Relaxed crystal structures

LiNbO2 (R3m), relaxed in r2SCAN:
{"group": "R3m", "cell": {"a": 2.896, "c": 15.902}, "sites": [["Nb", "3a", 0, 0, 0], ["O", "3a", 0, 0, 0.75], ["O", "3a", 0, 0, 0.5828], ["Li", "3a", 0, 0, 0.1717]]}

NaNbO2 (R3m), relaxed in r2SCAN:
{"group": "R3m", "cell": {"a": 2.949, "c": 17.51}, "sites": [["Nb", "3a", 0, 0, 0], ["O", "3a", 0, 0, 0.7415], ["O", "3a", 0, 0, 0.5919], ["Na", "3a", 0, 0, 0.1697]]}

ScNb3O6 (R32), relaxed in r2SCAN:
{"group": "R32", "cell": {"a": 5.03, "c": 16.443}, "sites": [["Sc", "3a", 0, 0, 0], ["Nb", "9e", 0.331, 0, 0.5], ["O", "18f", 0.6817, 0.0014, 0.0871]]}

YNb3O6 (P63/mcm), relaxed in r2SCAN:
{"group": "P6_3/mcm", "cell": {"a": 5.054, "c": 11.538}, "sites": [["Y", "2b", 0, 0, 0], ["Nb", "6g", 0.3376, 0, 0.25], ["O", "12k", 0.6735, 0, 0.1369]]}
